Relaxed structures from a DFT study of interstitial Mo in GaAl7N8 (Cm)

They can include metastable forms and reference structures, such as a clean host or a free molecule. Learned potentials proposed many of the starting structures, and made any amorphous part.

A periodic cell (Al28Ga4MoN32, charge +4), relaxed in r2SCAN:
65
Lattice="-5.0094 -6.2314 -5.3961 5.0094 -6.2314 5.3961 -5.0098 -6.2314 5.3975" pbc="T T T"
Al -5.054 -7.791 -2.678
N -4.332 -9.408 -1.879
N -4.383 -6.275 -1.848
Al -2.51 -6.239 -1.82
Al -2.35 -9.322 -1.568
Al -0.23 -3.013 -0.179
Al -4.864 -6.414 -0.081
Al -4.971 -12.451 0.042
N -1.944 -12.482 0.029
Ga -0.012 -12.452 0.019
N -6.869 -12.382 -0.021
N -6.945 -9.352 0.003
N -2.03 -6.263 0.016
Ga -0.088 -6.348 -0.036
N -2.051 -3.119 -0.006
Ga -5.011 -9.4 0.069
N -1.838 -9.367 0.149
Al 0.051 -9.364 0.088
Al -7.5 -10.886 0.926
N -4.348 -7.839 0.938
Al -2.572 -4.698 0.904
N 0.678 -1.702 0.933
N -4.363 -10.957 0.951
Al -2.481 -10.931 0.985
N 0.634 -10.917 0.954
Al -2.482 -7.825 0.994
N 0.628 -7.8 0.956
N 0.307 -4.648 0.953
N -6.929 -14.077 2.706
Al -5.007 -14.034 2.739
N -1.912 -14.048 2.702
N -6.898 -10.924 2.71
Al -5.007 -10.931 2.713
Al -0.012 -10.937 2.72
Al -5.023 -7.806 2.683
Al -0.012 -7.805 2.722
N -2.05 -4.684 2.72
N -1.901 -10.925 2.774
N -1.902 -7.803 2.774
Al -0.235 -4.794 2.932
N 0.602 -9.368 3.54
Al 2.478 -9.36 3.542
Al -2.548 -15.555 3.631
N -4.396 -12.479 3.6
Al -2.491 -12.488 3.626
N -4.44 -9.359 3.588
Al -2.54 -9.369 3.615
N -4.416 -6.278 3.597
Al -2.545 -6.271 3.627
N 0.587 -6.264 3.64
Al 2.485 -6.26 3.62
N -4.441 -15.566 3.663
Ga 0.115 -9.261 5.349
N -1.767 -12.585 5.353
N -1.947 -9.338 5.472
Al -1.52 -11.05 6.237
Al -2.485 -14.019 6.312
N 0.441 -10.983 6.321
Al 2.467 -7.779 6.336
Al -2.366 -7.622 6.266
N 0.581 -7.75 6.361
Mo -3.441 -9.822 6.969
N -1.902 -14.014 8.105
N -1.883 -10.866 8.126
Al 0.102 -10.908 8.229

A periodic cell (Al28Ga4MoN32, charge +4, atomic moments summing to 1.7 μB), relaxed in r2SCAN:
65
Lattice="-5.0094 -6.2314 -5.3961 5.0094 -6.2314 5.3961 -5.0098 -6.2314 5.3975" pbc="T T T"
Al -4.977 -7.757 -2.74
N -4.408 -6.197 -1.851
Al -2.524 -6.215 -1.856
N -4.357 -9.288 -1.836
Al -2.476 -9.323 -1.833
N -1.789 -2.857 -0.156
N -1.811 -9.444 -0.08
Ga -9.978 -12.41 -0.004
Al -4.922 -12.434 0.043
N -6.916 -9.306 0.005
Ga -4.982 -9.323 -0.017
N -1.942 -6.318 0.01
N -6.81 -12.433 0.134
Al -2.331 -8.006 0.808
Mo -1.907 -4.505 0.815
Al -7.453 -10.861 0.949
N -4.348 -10.878 0.917
Al -2.463 -10.91 0.882
N 0.688 -10.855 0.892
N 0.616 -7.817 0.914
N -4.305 -7.645 0.93
N 0.429 -4.589 0.894
N 0.699 -1.513 0.894
Al -3.456 -6.178 1.747
N -1.93 -7.682 2.643
N -6.869 -14.001 2.73
Al -4.979 -13.987 2.688
N -1.862 -14.013 2.663
Al -4.978 -10.878 2.69
N -1.861 -10.865 2.661
Al 0.027 -10.869 2.652
Al -5.075 -7.846 2.715
Al 0.03 -7.745 2.691
N -6.879 -10.866 2.751
N -1.855 -4.698 2.799
Al 0.104 -4.644 2.786
N -4.293 -6.193 3.442
N -4.356 -12.432 3.521
Al -2.469 -12.429 3.53
N -4.351 -9.318 3.547
N 0.609 -9.314 3.543
Al 2.486 -9.281 3.506
N -4.379 -15.535 3.583
Al -2.5 -15.509 3.613
Al -2.466 -9.33 3.559
N 0.61 -6.217 3.613
Al 2.511 -6.207 3.571
Al -2.327 -6.24 3.833
Al -0.09 -12.42 5.247
Ga -4.908 -12.523 5.323
Al -4.856 -9.189 5.311
N 3.116 -6.19 5.343
Al -4.925 -15.593 5.373
N -1.95 -12.422 5.356
N -1.936 -9.321 5.379
Ga 0.04 -9.319 5.381
Al -2.501 -13.985 6.27
N 0.694 -10.974 6.331
Al -2.533 -10.871 6.257
Al -2.431 -7.768 6.348
N 0.655 -7.755 6.315
Al 2.523 -7.685 6.289
N -1.902 -13.968 8.044
N -1.94 -10.88 8.043
Al -0.081 -10.77 8.121

A periodic cell (Al28Ga4MoN32, charge +2, atomic moments summing to 1.7 μB), relaxed in r2SCAN:
65
Lattice="-5.0094 -6.2314 -5.3961 5.0094 -6.2314 5.3961 -5.0098 -6.2314 5.3975" pbc="T T T"
Al -4.923 -7.573 -2.573
N -4.471 -9.345 -1.899
Al -2.539 -9.345 -1.78
Al -2.503 -6.179 -1.765
N -4.397 -6.11 -1.703
N -1.994 -12.464 0.024
Ga -0.05 -12.451 0.017
N -6.958 -12.427 0.002
Al -5.079 -12.447 0.043
N -7.003 -9.345 0.009
Ga -5.069 -9.346 0.006
N -1.954 -9.345 0.009
Al -0.044 -9.345 0.028
N -1.994 -6.226 0.024
Ga -0.051 -6.24 0.017
N -2.252 -3.114 0.061
Al -7.554 -10.886 0.924
N -4.431 -10.93 0.911
Al -2.54 -10.897 0.899
N 0.579 -10.868 0.933
N -4.432 -7.761 0.911
Al -2.541 -7.793 0.899
N 0.579 -7.822 0.933
Al -2.715 -4.758 0.894
N 0.647 -4.703 0.983
N 0.647 -1.525 0.983
Mo -0.84 -3.114 1.567
N -1.927 -13.995 2.697
N -6.93 -10.882 2.715
Al -5.036 -10.897 2.696
N -1.904 -10.931 2.681
Al -0.023 -10.878 2.701
Al -5.036 -7.794 2.696
N -1.904 -7.759 2.681
Al -0.023 -7.812 2.701
N -1.927 -4.695 2.697
N -6.965 -13.999 2.765
Al -5.073 -14.012 2.773
Al 0.086 -4.886 2.823
N -4.338 -9.345 3.49
Al -2.435 -9.345 3.46
N -4.467 -15.577 3.624
Al -2.584 -15.577 3.643
N -4.427 -12.447 3.58
Al -2.539 -12.447 3.605
N 0.539 -9.345 3.581
Al 2.461 -9.345 3.618
Al 2.506 -6.28 3.632
N -4.427 -6.244 3.58
Al -2.539 -6.244 3.605
N 0.612 -6.349 3.693
Al -4.188 -9.345 5.285
N -1.949 -12.494 5.398
Al -0.069 -12.475 5.439
N -2.16 -9.345 5.394
Ga -0.052 -9.345 5.409
Al -2.545 -14.036 6.32
Al 2.294 -7.701 6.289
Al -2.45 -10.992 6.37
N 0.434 -10.946 6.372
Al -2.45 -7.698 6.37
N 0.434 -7.745 6.372
N -1.921 -14.04 8.112
N -1.956 -10.922 8.161
Al -0.064 -10.91 8.169

A periodic cell (Al28Ga4MoN32), relaxed in r2SCAN:
65
Lattice="-5.0094 -6.2314 -5.3961 5.0094 -6.2314 5.3961 -5.0098 -6.2314 5.3975" pbc="T T T"
Al -4.971 -7.799 -2.657
Al -2.397 -3.338 -1.958
N -4.392 -9.346 -1.825
Al -2.51 -9.323 -1.789
Al -2.535 -6.268 -1.796
N -4.425 -6.246 -1.793
N -7.002 -9.367 0.04
Ga -5.049 -9.351 0.002
N -1.931 -9.353 0.008
Al -0.025 -9.365 0.03
N -1.998 -6.231 0.005
Ga -0.046 -6.214 0.036
N -1.939 -3.128 0.005
Al -0.033 -3.11 -0.019
Al -7.551 -10.955 0.878
N -4.422 -10.931 0.897
Al -2.55 -10.907 0.896
N 0.574 -10.935 0.878
N -4.436 -7.755 0.913
Al -2.542 -7.797 0.895
N 0.563 -7.815 0.911
Al -2.557 -4.664 0.896
N 0.578 -4.606 0.91
N 0.571 -1.595 0.923
N -6.839 -11.062 2.623
N -6.938 -14.026 2.708
Al -4.966 -10.964 2.678
Al -0.04 -10.975 2.652
N -1.947 -10.929 2.696
Al -5.048 -7.79 2.681
N -1.949 -7.804 2.684
Al -0.061 -7.815 2.692
N -1.955 -4.654 2.697
Al -0.05 -4.622 2.677
Al -5.037 -14.011 2.787
N -1.832 -14.032 2.869
N 0.706 -9.498 3.325
N -4.426 -6.232 3.521
N 0.593 -6.098 3.499
Al 2.532 -6.024 3.465
N -4.43 -15.578 3.644
Al -2.542 -15.595 3.649
N -4.393 -12.462 3.631
N -4.468 -9.356 3.571
Al -2.553 -9.354 3.567
Al -2.518 -6.239 3.572
Al -2.515 -12.458 3.655
Mo 1.571 -7.825 4.509
N -1.93 -12.452 5.438
Al -0.024 -12.451 5.398
N -2.016 -9.34 5.367
Ga -0.086 -9.316 5.365
N -1.947 -6.257 5.37
Ga 4.969 -6.26 5.352
Al -0.055 -6.243 5.4
N 3.002 -6.236 5.388
Al -2.564 -14.021 6.305
Al -2.541 -10.881 6.279
N 0.574 -10.913 6.291
Al -2.532 -7.79 6.302
N 0.69 -7.651 6.548
Al 2.589 -7.776 6.566
N -1.853 -10.79 8.032
N -1.952 -14.018 8.095
Al 0.028 -10.861 8.075

A periodic cell (Al28Ga4MoN32, charge -2), relaxed in r2SCAN:
65
Lattice="-5.0094 -6.2314 -5.3961 5.0094 -6.2314 5.3961 -5.0098 -6.2314 5.3975" pbc="T T T"
Al -4.984 -7.794 -2.735
N -4.455 -6.244 -1.887
Al -2.531 -6.189 -1.865
Al -2.435 -9.304 -1.772
Al -2.444 -3.159 -1.792
N -4.309 -9.225 -1.733
N -1.973 -12.464 0.01
N -1.907 -9.369 0.022
N -6.987 -9.325 -0.022
Ga -5.06 -9.347 0.045
Al -0.005 -9.311 0.039
N -2.545 -6.282 -0.03
Al -4.766 -6.248 0.015
N -1.935 -3.079 0.016
Ga -0.016 -0.032 -0.004
Al -7.557 -10.895 0.827
N -4.413 -10.94 0.899
Al -2.518 -10.913 0.926
N 0.584 -10.902 0.872
Al -2.595 -7.867 0.927
Al -2.556 -4.644 0.9
N 0.613 -1.618 0.881
N -4.472 -7.832 1
N 0.671 -7.982 1.077
N 0.729 -4.523 1.088
Mo -0.778 -6.269 1.631
N -6.964 -10.877 2.569
N -1.842 -14.054 2.679
N -6.874 -13.998 2.676
Al -4.97 -14.027 2.669
Al -5.035 -10.905 2.719
N -1.859 -10.901 2.695
Al 0.015 -10.934 2.662
Al -5.028 -7.786 2.738
Al 0.109 -8.028 2.831
N -1.847 -7.904 2.761
N -1.858 -4.584 2.769
Al 0.093 -4.475 2.834
N -4.161 -12.528 3.299
N -4.427 -15.561 3.622
Al -2.524 -15.541 3.594
Al -2.362 -12.488 3.598
Al -2.511 -9.389 3.608
N -4.377 -9.303 3.57
N -4.377 -6.231 3.563
Al -2.486 -6.249 3.569
N 0.579 -6.246 3.592
Al 2.489 -6.233 3.609
N 0.69 -9.507 3.668
Ga -5.191 -11.926 4.852
N -1.816 -12.471 5.419
Al -5.033 -9.442 5.368
N -1.952 -9.37 5.407
Ga -0.025 -9.382 5.441
N -1.918 -6.243 5.379
Al -0.02 -6.237 5.401
Al -2.514 -13.997 6.318
Al -2.45 -10.94 6.338
Al -2.512 -7.804 6.28
N 0.6 -7.776 6.274
Al 2.493 -7.784 6.313
N 0.57 -10.891 6.414
N -1.906 -14.013 8.144
N -1.884 -10.905 8.161
Al -0.002 -10.896 8.158

A periodic cell (Al28Ga4MoN32, charge -4), relaxed in r2SCAN:
65
Lattice="-5.0094 -6.2314 -5.3961 5.0094 -6.2314 5.3961 -5.0098 -6.2314 5.3975" pbc="T T T"
Ga -4.956 -6.314 -5.324
Al -5.01 -8.023 -2.586
Al -2.461 -3.128 -1.869
N -3.965 -9.459 -1.81
Al -2.099 -9.379 -1.772
N -4.429 -6.326 -1.815
Al -2.553 -6.208 -1.831
Mo -6.181 -9.957 -1.477
Al -5.126 -12.111 -0.207
N -1.923 -3.104 -0.054
Al -5.005 -6.354 -0.041
N -1.933 -6.158 -0.017
N -1.761 -9.335 0.131
Al -0.011 -3.184 0.068
Ga -4.724 -9.309 0.202
Al -7.478 -10.896 0.739
Al -2.342 -10.917 0.948
Al -2.62 -4.621 0.862
N 0.591 -10.976 0.993
Al -2.328 -7.745 0.961
N 0.535 -7.715 1.003
N -4.17 -7.65 1.043
N 0.555 -1.694 0.992
N -4.154 -11.011 1.072
Al -5.187 -13.845 2.541
N -2.026 -13.966 2.631
N -6.881 -10.903 2.639
N -2.867 -4.468 2.649
N -6.997 -13.937 2.679
Al 0.031 -10.966 2.742
Al -4.97 -10.898 2.701
Al -4.922 -7.812 2.725
Al 0.439 -4.824 2.658
N -1.837 -10.873 2.785
Al 0.05 -7.778 2.766
N -1.836 -7.729 2.786
Al -3.179 -15.255 3.37
N -4.971 -15.445 3.494
N 0.664 -9.383 3.521
N -4.405 -12.467 3.56
Al -2.5 -12.437 3.579
N -4.389 -9.367 3.641
Al -2.486 -9.307 3.625
N 0.893 -6.399 3.614
N -4.409 -6.314 3.649
Al 2.71 -6.306 3.57
Al -2.439 -6.074 3.648
N -2.873 -15.504 5.184
Ga -0.013 -9.285 5.347
N -1.884 -12.538 5.354
Ga -5.005 -12.437 5.391
N -1.942 -9.353 5.405
N 3.15 -6.239 5.389
Al -4.819 -15.574 5.461
N -2 -6.387 5.483
N 0.48 -10.963 6.111
Al -2.553 -14.049 6.23
N -4.205 -10.924 6.211
N 0.575 -7.696 6.243
Al 2.453 -7.741 6.227
Al -2.339 -10.961 6.259
Al -2.596 -7.864 6.342
N -1.795 -14.105 7.989
N -1.764 -11.023 8.032
Al 0.194 -10.968 8.022

A periodic cell (Al28Ga4MoN32, charge +6), relaxed in r2SCAN:
65
Lattice="-5.0094 -6.2314 -5.3961 5.0094 -6.2314 5.3961 -5.0098 -6.2314 5.3975" pbc="T T T"
Al -5 -7.771 -2.765
N -4.437 -6.211 -1.857
Al -2.555 -6.162 -1.855
N -4.353 -9.249 -1.83
Al -2.483 -9.182 -1.746
Ga -9.981 -12.429 0.019
Al -4.953 -12.411 0.017
N -1.842 -9.359 -0.021
N -6.925 -9.337 -0.044
Ga -4.998 -9.349 -0.035
N -1.977 -3.051 -0.045
N -6.833 -12.408 0.051
N -2.115 -6.125 0.082
Mo -1.518 -4.535 0.844
Al -7.474 -10.87 0.906
N -4.349 -10.877 0.9
Al -2.467 -10.899 0.868
N 0.668 -10.852 0.883
Al -2.385 -7.909 0.888
N -4.321 -7.588 0.932
N 0.43 -4.609 0.906
N 0.713 -1.505 0.907
N 0.631 -7.83 0.951
Al -3.651 -5.891 1.627
N -1.843 -10.887 2.64
Al 0.03 -10.881 2.643
N -2.163 -4.693 2.574
Al -5 -13.969 2.693
N -1.88 -14.038 2.656
N -6.87 -13.939 2.749
N -6.888 -10.873 2.707
Al -4.994 -10.865 2.663
Al -5.031 -7.838 2.728
N -1.885 -7.712 2.67
Al 0.022 -7.75 2.709
Al 0.777 -4.646 2.775
Al -2.47 -12.439 3.447
N -4.343 -6.161 3.425
N -4.352 -12.413 3.479
N -4.321 -9.332 3.52
Al -2.42 -9.345 3.47
Al 2.482 -9.343 3.512
N -4.453 -15.521 3.608
Al -2.562 -15.507 3.588
N 0.598 -9.328 3.554
Al 2.521 -6.338 3.647
N 0.631 -6.246 3.619
Al -2.381 -6.268 3.746
Al -0.201 -12.556 5.179
Ga -4.45 -12.539 5.311
N -2.077 -12.514 5.32
Al -4.21 -9.252 5.33
Al -4.963 -15.57 5.415
N -2.119 -9.3 5.372
Ga 0.028 -9.282 5.361
N 3.117 -6.233 5.381
Al -2.487 -14.086 6.312
Al -1.932 -10.92 6.273
N 0.607 -7.747 6.308
Al 2.49 -7.722 6.314
N 0.056 -10.988 6.357
Al -2.41 -7.672 6.373
N -1.873 -14.026 8.076
N -2.156 -10.875 8.148
Al -0.245 -10.77 8.287

A periodic cell (Al28Ga4MoN32, charge -3, atomic moments summing to 0.5 μB), relaxed in r2SCAN:
65
Lattice="-5.0094 -6.2314 -5.3961 5.0094 -6.2314 5.3961 -5.0098 -6.2314 5.3975" pbc="T T T"
Al -4.941 -7.787 -2.742
N -4.423 -6.234 -1.891
Al -2.449 -9.312 -1.784
Al -2.437 -6.219 -1.839
Al -2.454 -3.148 -1.788
N -4.316 -9.224 -1.72
Al -5.03 -12.465 0.022
N -1.981 -12.464 0.021
N -1.924 -9.368 0.019
N -6.984 -9.31 -0.023
Al -0.02 -9.239 0.015
Al -4.714 -6.235 0.03
N -2.63 -6.238 0.031
Al -0.024 -3.251 -0.001
N -1.929 -3.096 0.017
Ga -5.062 -9.338 0.05
Al -7.558 -10.878 0.826
N -4.425 -10.923 0.893
Al -2.526 -10.914 0.944
N 0.586 -10.87 0.852
Al -2.595 -7.856 0.929
Al -2.59 -4.616 0.925
N 0.593 -1.612 0.854
N -4.476 -7.841 1.026
N 0.706 -7.976 1.117
N 0.711 -4.511 1.113
Mo -0.793 -6.247 1.628
N -6.951 -14.059 2.594
N -6.971 -10.85 2.57
N -1.792 -14.067 2.679
Al -5.021 -13.97 2.738
Al -5.035 -10.948 2.735
N -1.794 -10.862 2.681
Al 0.068 -10.913 2.656
Al 0.087 -8.003 2.845
N -1.87 -7.897 2.775
Al -5.024 -7.807 2.765
N -1.87 -4.574 2.772
Al 0.088 -4.468 2.843
N -3.996 -12.467 3.129
N -4.412 -15.557 3.611
Al -2.52 -15.524 3.594
Al -2.266 -12.466 3.574
N -4.405 -9.356 3.599
Al -2.521 -9.404 3.599
N -4.382 -6.231 3.564
Al -2.488 -6.236 3.569
N 0.579 -6.235 3.605
Al 2.486 -6.231 3.62
N 0.689 -9.476 3.681
Ga -5.257 -12.382 4.703
N -1.796 -12.465 5.421
N -1.973 -9.386 5.383
N -1.923 -6.234 5.377
Ga 4.986 -6.242 5.396
Ga -0.05 -9.362 5.451
Al -2.541 -7.817 6.237
Al -2.487 -13.987 6.33
Al -2.479 -10.945 6.333
N 0.585 -7.775 6.291
Al 2.484 -7.783 6.338
N 0.537 -10.859 6.426
N -1.895 -14.007 8.162
N -1.891 -10.915 8.165
Al -0.011 -10.884 8.167

A periodic cell (Al28Ga4MoN32, charge -1, atomic moments summing to 0.6 μB), relaxed in r2SCAN:
65
Lattice="-5.0094 -6.2314 -5.3961 5.0094 -6.2314 5.3961 -5.0098 -6.2314 5.3975" pbc="T T T"
Al -5.003 -7.787 -2.728
N -4.476 -6.241 -1.874
Al -2.569 -6.223 -1.864
Al -2.437 -9.309 -1.775
Al -2.441 -3.162 -1.784
N -4.314 -9.219 -1.742
N -1.902 -9.365 0.017
N -6.984 -9.333 -0.005
Ga -5.056 -9.337 0.034
Al -0.001 -9.318 0.038
N -2.51 -6.265 -0.043
Al -4.809 -6.243 0.02
Al -0.006 -3.157 0.007
N -1.91 -3.103 0.015
Al -7.536 -10.901 0.864
N -4.402 -10.936 0.875
Al -2.508 -10.91 0.907
N 0.601 -10.894 0.893
Al -2.596 -7.86 0.909
Al -2.575 -4.641 0.901
N 0.616 -1.594 0.897
N -4.469 -7.823 1.003
N 0.667 -7.963 1.056
N 0.72 -4.511 1.061
Mo -0.78 -6.256 1.623
N -6.918 -10.913 2.632
N -1.867 -14.053 2.681
N -6.878 -14.002 2.678
Al -4.982 -14.038 2.653
Al -5.009 -10.895 2.658
N -1.874 -10.893 2.688
Al 0.002 -10.929 2.669
Al -5.03 -7.795 2.747
Al 0.109 -8.026 2.819
N -1.861 -7.882 2.754
N -1.868 -4.595 2.765
Al 0.092 -4.47 2.829
N -4.195 -12.496 3.294
N -4.429 -15.555 3.621
Al -2.528 -15.551 3.604
Al -2.358 -12.479 3.585
Al -2.516 -9.38 3.606
N -4.404 -9.345 3.594
N -4.384 -6.235 3.569
Al -2.501 -6.241 3.593
N 0.572 -6.244 3.573
Al 2.488 -6.238 3.602
N 0.692 -9.502 3.662
Ga -5.048 -12.061 4.896
N -1.841 -12.468 5.413
N -1.957 -9.362 5.401
Ga -0.028 -9.377 5.435
N -1.913 -6.239 5.392
Al -0.016 -6.238 5.386
N 3.04 -6.237 5.4
Ga 4.995 -6.244 5.399
Al -2.509 -14.002 6.323
Al -2.447 -10.927 6.338
Al -2.508 -7.799 6.285
N 0.61 -7.772 6.27
Al 2.502 -7.795 6.3
N 0.556 -10.894 6.409
N -1.907 -14.025 8.144
N -1.892 -10.907 8.157
Al -0.008 -10.896 8.16

A periodic cell (Al28Ga4MoN32, charge +1, atomic moments summing to 0.9 μB), relaxed in r2SCAN:
65
Lattice="-5.0094 -6.2314 -5.3961 5.0094 -6.2314 5.3961 -5.0098 -6.2314 5.3975" pbc="T T T"
Al -4.941 -7.598 -2.58
N -4.45 -9.345 -1.858
Al -2.534 -9.345 -1.775
Al -2.506 -6.183 -1.768
N -4.4 -6.121 -1.715
Al -5.067 -12.452 0.041
N -1.992 -12.458 0.02
Ga -0.05 -12.457 0.016
N -6.95 -12.435 0.006
N -7.003 -9.345 0.014
Ga -5.065 -9.346 0.01
N -1.951 -9.345 0.017
Al -0.043 -9.345 0.026
N -1.992 -6.232 0.02
Ga -0.05 -6.234 0.015
N -2.303 -3.113 0.003
Al -7.554 -10.893 0.916
N -4.432 -10.931 0.918
Al -2.542 -10.902 0.904
N 0.579 -10.868 0.929
N -4.432 -7.76 0.918
Al -2.542 -7.788 0.904
N 0.578 -7.823 0.929
Al -2.665 -4.724 0.883
N 0.658 -4.72 0.972
N 0.658 -1.507 0.972
Mo -0.859 -3.114 1.629
N -1.954 -13.969 2.728
N -6.935 -10.886 2.704
Al -5.043 -10.897 2.698
N -1.911 -10.925 2.686
Al -0.031 -10.886 2.695
Al -5.043 -7.794 2.698
N -1.911 -7.765 2.685
Al -0.031 -7.804 2.695
N -1.954 -4.721 2.729
N -6.951 -14.003 2.764
Al -5.058 -14.01 2.763
Al 0.068 -4.861 2.816
N -4.346 -9.345 3.495
Al -2.44 -9.345 3.483
N -4.466 -15.577 3.625
Al -2.58 -15.576 3.64
N -4.433 -12.442 3.58
Al -2.545 -12.443 3.61
N 0.521 -9.345 3.556
Al 2.443 -9.345 3.603
Al 2.504 -6.276 3.628
N -4.433 -6.249 3.58
Al -2.545 -6.248 3.61
N 0.61 -6.338 3.681
Al -4.246 -9.345 5.301
N -1.941 -12.486 5.402
Al -0.057 -12.47 5.437
N -2.153 -9.345 5.399
Ga -0.006 -9.345 5.409
Al -2.544 -14.029 6.312
Al 2.345 -7.735 6.279
Al -2.455 -10.983 6.369
N 0.46 -10.951 6.369
Al -2.455 -7.707 6.369
N 0.46 -7.74 6.369
N -1.926 -14.035 8.1
N -1.942 -10.919 8.161
Al -0.049 -10.912 8.16

A periodic cell (Al28Ga4MoN32, charge +3, atomic moments summing to 0.8 μB), relaxed in r2SCAN:
65
Lattice="-5.0094 -6.2314 -5.3961 5.0094 -6.2314 5.3961 -5.0098 -6.2314 5.3975" pbc="T T T"
Al -4.913 -7.6 -2.575
N -4.478 -9.345 -1.9
Al -2.537 -9.345 -1.778
Al -2.507 -6.182 -1.764
N -4.403 -6.127 -1.711
N -1.985 -12.453 0.019
N -6.962 -12.426 0.005
Al -5.08 -12.445 0.038
Ga -0.046 -12.439 0.012
N -7.003 -9.345 0.02
Ga -5.071 -9.346 0.016
N -1.954 -9.345 0.009
Al -0.045 -9.345 0.033
Ga -0.046 -6.251 0.012
N -1.985 -6.238 0.019
N -2.192 -3.114 0.092
Al -7.553 -10.884 0.934
N -4.433 -10.934 0.911
Al -2.543 -10.891 0.897
N 0.582 -10.872 0.941
N -4.434 -7.758 0.91
Al -2.543 -7.8 0.897
N 0.582 -7.818 0.941
Al -2.725 -4.816 0.903
N 0.624 -4.667 0.974
N 0.624 -1.561 0.973
Mo -0.888 -3.114 1.514
N -1.918 -14.023 2.691
N -6.929 -10.88 2.731
Al -5.032 -10.895 2.696
N -1.9 -10.936 2.678
Al -0.021 -10.884 2.705
Al -5.032 -7.795 2.697
N -1.9 -7.754 2.678
Al -0.021 -7.806 2.705
N -1.918 -4.666 2.691
N -6.974 -13.999 2.76
Al -5.08 -14.015 2.773
Al 0.096 -4.859 2.821
Al -2.429 -9.345 3.444
N -4.334 -9.345 3.492
N -4.475 -15.576 3.626
N -4.422 -12.451 3.577
Al -2.536 -12.442 3.611
N 0.543 -9.345 3.593
Al 2.445 -9.345 3.601
Al 2.502 -6.277 3.632
N -4.421 -6.239 3.577
Al -2.535 -6.248 3.61
Al -2.605 -15.576 3.671
N 0.606 -6.333 3.685
Al -4.14 -9.345 5.275
N -1.953 -12.495 5.402
Al -0.071 -12.477 5.434
N -2.15 -9.345 5.389
Ga -0.076 -9.345 5.41
Al -2.544 -14.038 6.33
Al 2.284 -7.643 6.3
Al -2.446 -10.992 6.369
N 0.441 -10.94 6.366
N 0.441 -7.751 6.367
Al -2.447 -7.698 6.369
N -1.92 -14.042 8.127
N -1.965 -10.923 8.156
Al -0.071 -10.907 8.169

A periodic cell (Al28Ga4MoN32, charge +3, atomic moments summing to 2.6 μB), relaxed in r2SCAN:
65
Lattice="-5.0094 -6.2314 -5.3961 5.0094 -6.2314 5.3961 -5.0098 -6.2314 5.3975" pbc="T T T"
Al -4.873 -7.595 -2.544
N -4.462 -9.345 -1.881
Al -2.525 -9.345 -1.767
Al -2.499 -6.171 -1.76
N -4.396 -6.111 -1.704
N -1.993 -12.47 0.026
Ga -0.056 -12.451 0.009
N -6.968 -12.426 0.001
Al -5.085 -12.45 0.043
N -7.008 -9.345 0.025
Ga -5.074 -9.346 0.026
N -1.955 -9.345 0.02
Al -0.05 -9.345 0.042
N -1.993 -6.22 0.025
Ga -0.056 -6.24 0.009
N -2.215 -3.114 0.066
Al -7.558 -10.887 0.935
N -4.435 -10.936 0.905
Al -2.544 -10.903 0.895
N 0.577 -10.881 0.937
N -4.435 -7.755 0.905
Al -2.545 -7.787 0.895
N 0.577 -7.81 0.937
Al -2.734 -4.761 0.877
N 0.615 -4.649 0.968
N 0.615 -1.578 0.968
Mo -0.839 -3.114 1.592
N -1.909 -14.038 2.683
N -6.926 -10.884 2.72
Al -5.034 -10.9 2.688
N -1.9 -10.944 2.675
Al -0.02 -10.881 2.703
Al -5.034 -7.79 2.688
Al -0.02 -7.809 2.703
N -1.9 -7.747 2.675
N -1.909 -4.652 2.683
N -6.984 -13.997 2.763
Al -5.086 -14.013 2.773
Al 0.136 -4.864 2.852
Al -2.422 -9.345 3.431
N -4.332 -9.345 3.473
N -4.487 -15.577 3.631
N -4.424 -12.452 3.575
Al -2.537 -12.449 3.603
N 0.543 -9.345 3.583
Al 2.467 -9.345 3.611
Al 2.51 -6.288 3.637
N -4.423 -6.238 3.575
Al -2.537 -6.242 3.603
Al -2.625 -15.577 3.691
N 0.614 -6.348 3.693
Al -4.133 -9.345 5.247
N -1.958 -12.495 5.396
Al -0.076 -12.472 5.439
N -2.158 -9.345 5.38
Ga -0.064 -9.345 5.402
Al -2.549 -14.033 6.332
Al 2.275 -7.698 6.274
Al -2.442 -10.987 6.366
N 0.424 -10.94 6.371
N 0.424 -7.751 6.371
Al -2.442 -7.703 6.366
N -1.916 -14.038 8.116
N -1.974 -10.925 8.16
Al -0.077 -10.909 8.169

A periodic cell (Al28Ga4MoN32, charge +5, atomic moments summing to 0.9 μB), relaxed in r2SCAN:
65
Lattice="-5.0094 -6.2314 -5.3961 5.0094 -6.2314 5.3961 -5.0098 -6.2314 5.3975" pbc="T T T"
Al -5.081 -7.761 -2.667
N -4.318 -9.413 -1.917
N -4.379 -6.274 -1.845
Al -2.505 -6.23 -1.816
Al -2.305 -9.297 -1.561
Al -0.246 -3.023 -0.195
Al -4.859 -6.424 -0.083
N -1.946 -12.481 0.019
N -6.867 -12.38 -0.028
Al -4.967 -12.445 0.033
Ga -0.02 -12.436 0.013
N -6.945 -9.355 -0.004
Ga -0.085 -6.356 -0.036
N -2.023 -6.264 0.021
N -2.058 -3.122 -0.003
Ga -5.017 -9.398 0.083
Al 0.056 -9.367 0.097
N -1.833 -9.371 0.155
N -4.363 -10.954 0.944
Al -7.501 -10.887 0.926
N -4.343 -7.842 0.938
Al -2.571 -4.702 0.902
N 0.691 -1.733 0.947
Al -2.483 -10.933 0.986
N 0.634 -10.922 0.959
Al -2.479 -7.827 1.002
N 0.627 -7.802 0.961
N 0.358 -4.643 0.959
N -6.918 -14.069 2.71
Al -4.993 -14.025 2.744
N -1.923 -14.047 2.698
N -6.898 -10.923 2.708
Al -5.01 -10.93 2.709
Al -0.015 -10.935 2.724
Al -5.028 -7.809 2.682
Al -0.016 -7.809 2.726
N -2.06 -4.686 2.716
N -1.903 -10.926 2.775
N -1.907 -7.811 2.786
Al -0.253 -4.812 2.928
N 0.598 -9.37 3.545
Al 2.475 -9.36 3.535
Al -2.555 -15.556 3.63
N -4.398 -12.472 3.603
Al -2.499 -12.484 3.625
N -4.441 -9.361 3.589
Al -2.547 -9.378 3.615
N -4.425 -6.279 3.598
Al -2.553 -6.278 3.627
N 0.586 -6.262 3.633
Al 2.478 -6.265 3.609
N -4.453 -15.567 3.664
N -1.769 -12.595 5.348
Ga 0.134 -9.262 5.351
N -1.983 -9.377 5.518
Al -1.481 -11.076 6.22
Al -2.488 -14.024 6.311
N 0.445 -10.983 6.321
Al 2.46 -7.775 6.33
Al -2.323 -7.606 6.282
N 0.569 -7.746 6.358
Mo -3.461 -9.754 7.008
N -1.904 -14.014 8.101
N -1.916 -10.844 8.072
Al 0.115 -10.908 8.226
